Relaxed structures: Fm-3m RbF(100) on R-3m RbYS2(11-20)

7 cells of RbF(100) on 2 of RbYS2(11-20), with [013] along [2-201]; the film is strained by +1.3% and −3.5% in the plane and +0.7% along its normal. The learned potential PET-MAD placed the film on the substrate, for up to three pairs of terminations. DFT then relaxed up to 6 Å on each side of the interface, with the rest of the substrate held and the rest of the film rigid, and the same atoms of each slab alone.

The interface (49 F, 67 Rb, 36 S and 18 Y atoms), relaxed in r2SCAN+rVV10:
170
Lattice="-4.6736 7.6166 0 -9.3473 -7.6166 0 0 0 50.4" pbc="T T F"
Rb -9.347 -7.615 6.933
Rb -7.01 0.002 6.933
S -6.831 -5.211 7.213
S -9.522 -2.399 7.213
S -4.494 2.405 7.213
S -7.185 5.217 7.213
Y -11.682 -3.805 7.627
Y -4.672 -3.805 7.627
Y -8.178 -3.806 9.132
Y -5.841 3.811 9.132
Rb -10.514 0.002 9.178
Rb -3.504 0.002 9.178
S -10.463 -5.363 9.316
S -5.893 -2.249 9.315
S -8.126 2.254 9.316
S -3.556 5.367 9.315
S -7.001 -5.258 11.287
S -9.355 -2.358 11.288
Rb -14.017 -0.001 11.325
Rb -7.007 -0.001 11.325
S -4.664 2.359 11.287
S -7.018 5.258 11.288
Y -4.673 -3.807 11.369
Y -2.336 3.81 11.369
S -10.516 -5.285 13.325
Y -8.179 -3.808 13.325
S -5.842 -2.332 13.325
Rb -10.516 0 13.325
Rb -3.505 0 13.325
S -8.179 2.332 13.325
Y -5.842 3.808 13.325
S -3.505 5.285 13.325
S -7.011 -5.285 15.349
Y -4.674 -3.808 15.349
S -9.347 -2.332 15.349
Rb -7.011 0 15.349
Rb 0 0 15.349
S -4.674 2.332 15.349
Y -2.337 3.808 15.349
S -7.01 5.285 15.349
S -10.516 -5.285 17.373
Y -8.179 -3.808 17.373
S -5.842 -2.332 17.373
Rb -10.516 0 17.373
Rb -3.505 0 17.373
S -8.179 2.332 17.373
Y -5.842 3.808 17.373
S -3.505 5.285 17.373
Rb -9.363 -7.581 19.389
S -7.018 -5.261 19.389
Y -11.686 -3.797 19.354
S -9.356 -2.343 19.386
Rb -6.976 -0.04 19.376
S -4.666 2.359 19.39
Y -9.361 3.792 19.352
S -7.021 5.254 19.388
S -10.532 -5.265 21.442
S -5.819 -2.358 21.45
Rb -10.515 -0.022 21.416
Rb -3.469 -0.034 21.384
S -8.102 2.195 21.378
S -3.594 5.403 21.424
Y -8.19 -3.776 21.529
Y -5.851 3.813 21.492
Y -11.759 -3.683 23.237
Y -9.296 3.58 23.222
S -6.947 -5.327 23.332
S -4.532 2.286 23.314
S -9.457 -2.298 23.448
S -7.191 5.248 23.438
Rb -6.737 -0.058 23.53
Rb -9.444 -7.412 23.596
F -8.885 2.912 25.308
F -2.856 4.084 25.394
Rb -6.104 3.394 25.933
Rb -2.881 0.99 26.2
F -9.505 -6.214 26.375
F -5.637 0.521 26.44
Rb -6.793 -5.467 26.467
Rb -9.763 -3.331 26.51
Rb -4.62 -2.076 26.497
Rb -8.27 -0.143 26.534
Rb -4.008 6.385 26.647
F -7.19 -2.658 26.806
F -1.989 -1.575 26.836
F -10.825 -0.547 26.876
Rb -9.434 -6.062 29.244
Rb -5.443 0.523 29.237
F -2.787 1.13 29.241
F -8.115 0.048 29.339
F -6.086 3.243 29.289
F -6.739 -5.446 29.37
F -10.112 -3.35 29.361
Rb -7.42 -2.724 29.438
F -4.735 -2.217 29.351
Rb -2.084 -1.619 29.434
Rb -8.746 2.731 29.396
Rb -3.43 3.767 29.409
F -4.065 6.448 29.404
Rb -10.758 -0.579 29.478
F -9.43 -6.006 32.176
Rb -6.759 -5.462 32.176
Rb -10.098 -3.286 32.176
F -7.427 -2.742 32.176
Rb -4.756 -2.198 32.176
F -2.086 -1.654 32.176
F -10.765 -0.565 32.176
Rb -8.095 -0.022 32.176
F -5.424 0.523 32.176
Rb -2.753 1.067 32.176
F -8.762 2.699 32.176
Rb -6.092 3.243 32.176
F -3.421 3.787 32.176
Rb -4.089 6.507 32.176
Rb -9.43 -6.006 34.99
F -6.759 -5.462 34.99
F -10.098 -3.286 34.99
Rb -7.427 -2.742 34.99
F -4.756 -2.198 34.99
Rb -2.086 -1.654 34.99
Rb -10.765 -0.565 34.99
F -8.095 -0.022 34.99
Rb -5.424 0.523 34.99
F -2.753 1.067 34.99
Rb -8.762 2.699 34.99
F -6.092 3.243 34.99
Rb -3.421 3.787 34.99
F -4.089 6.507 34.99
F -9.43 -6.006 37.805
Rb -6.759 -5.462 37.805
Rb -10.098 -3.286 37.805
F -7.427 -2.742 37.805
Rb -4.756 -2.198 37.805
F -2.086 -1.654 37.805
F -10.765 -0.565 37.805
Rb -8.095 -0.022 37.805
F -5.424 0.523 37.805
Rb -2.753 1.067 37.805
F -8.762 2.699 37.805
Rb -6.092 3.243 37.805
F -3.421 3.787 37.805
Rb -4.089 6.507 37.805
Rb -9.422 -5.998 40.615
F -6.755 -5.456 40.648
F -10.093 -3.28 40.648
Rb -7.419 -2.734 40.615
F -4.752 -2.192 40.648
Rb -2.078 -1.646 40.615
Rb -10.758 -0.558 40.615
F -8.09 -0.016 40.648
Rb -5.416 0.53 40.615
F -2.749 1.072 40.648
Rb -8.755 2.706 40.615
F -6.087 3.249 40.648
Rb -3.413 3.794 40.615
F -4.084 6.513 40.648
F -9.432 -6.008 43.381
Rb -6.761 -5.462 43.439
Rb -10.099 -3.286 43.439
F -7.429 -2.743 43.381
Rb -4.758 -2.198 43.439
F -2.087 -1.655 43.381
F -10.767 -0.567 43.381
Rb -8.096 -0.022 43.439
F -5.426 0.521 43.381
Rb -2.755 1.066 43.439
F -8.764 2.697 43.381
Rb -6.093 3.242 43.439
F -3.423 3.785 43.381
Rb -4.09 6.506 43.439

The strained slab of Fm-3m RbF(100) alone (49 F and 49 Rb atoms), relaxed in r2SCAN+rVV10:
98
Lattice="-4.6736 7.6166 0 -9.3473 -7.6166 0 0 0 30.24" pbc="T T F"
F -9.44 -6.002 6.729
Rb -6.768 -5.458 6.67
Rb -10.107 -3.282 6.67
F -7.436 -2.738 6.729
Rb -4.765 -2.194 6.67
F -2.095 -1.65 6.729
F -10.775 -0.562 6.729
Rb -8.104 -0.018 6.67
F -5.433 0.526 6.729
Rb -2.762 1.07 6.67
F -8.772 2.702 6.729
Rb -6.101 3.247 6.67
F -3.431 3.791 6.729
Rb -4.098 6.511 6.67
Rb -9.438 -6.002 9.498
F -6.769 -5.457 9.467
F -10.107 -3.281 9.467
Rb -7.435 -2.738 9.498
F -4.766 -2.193 9.467
Rb -2.094 -1.649 9.498
Rb -10.774 -0.561 9.498
F -8.104 -0.017 9.467
Rb -5.432 0.527 9.498
F -2.763 1.072 9.467
Rb -8.771 2.703 9.498
F -6.101 3.248 9.467
Rb -3.429 3.791 9.498
F -4.098 6.512 9.467
F -9.438 -6.002 12.306
Rb -6.767 -5.458 12.306
Rb -10.105 -3.282 12.306
F -7.435 -2.738 12.306
Rb -4.764 -2.194 12.306
F -2.093 -1.65 12.306
F -10.773 -0.562 12.306
Rb -8.102 -0.018 12.306
F -5.432 0.526 12.306
Rb -2.761 1.07 12.306
F -8.77 2.702 12.306
Rb -6.099 3.246 12.306
F -3.429 3.791 12.306
Rb -4.096 6.511 12.306
Rb -9.438 -6.002 15.121
F -6.767 -5.458 15.121
F -10.105 -3.282 15.121
Rb -7.435 -2.738 15.121
F -4.764 -2.194 15.121
Rb -2.093 -1.65 15.121
Rb -10.773 -0.562 15.121
F -8.102 -0.018 15.121
Rb -5.432 0.526 15.121
F -2.761 1.07 15.121
Rb -8.77 2.702 15.121
F -6.099 3.246 15.121
Rb -3.429 3.791 15.121
F -4.096 6.511 15.121
F -9.438 -6.002 17.936
Rb -6.767 -5.458 17.936
Rb -10.105 -3.282 17.936
F -7.435 -2.738 17.936
Rb -4.764 -2.194 17.936
F -2.093 -1.65 17.936
F -10.773 -0.562 17.936
Rb -8.102 -0.018 17.936
F -5.432 0.526 17.936
Rb -2.761 1.07 17.936
F -8.77 2.702 17.936
Rb -6.099 3.246 17.936
F -3.429 3.791 17.936
Rb -4.096 6.511 17.936
Rb -9.43 -5.995 20.746
Rb -7.427 -2.731 20.746
Rb -2.086 -1.642 20.746
Rb -10.765 -0.554 20.746
Rb -5.424 0.534 20.746
Rb -8.762 2.71 20.746
Rb -3.421 3.798 20.746
F -6.763 -5.453 20.779
F -10.101 -3.276 20.779
F -4.76 -2.188 20.779
F -8.098 -0.012 20.779
F -2.757 1.076 20.779
F -6.095 3.252 20.779
F -4.092 6.516 20.779
F -9.44 -6.004 23.511
F -7.436 -2.74 23.511
F -2.095 -1.652 23.511
F -10.775 -0.563 23.511
F -5.434 0.524 23.511
F -8.772 2.701 23.511
F -3.431 3.789 23.511
Rb -6.768 -5.459 23.57
Rb -10.107 -3.283 23.57
Rb -4.765 -2.195 23.57
Rb -8.104 -0.018 23.57
Rb -2.762 1.07 23.57
Rb -6.101 3.246 23.57
Rb -4.098 6.51 23.57
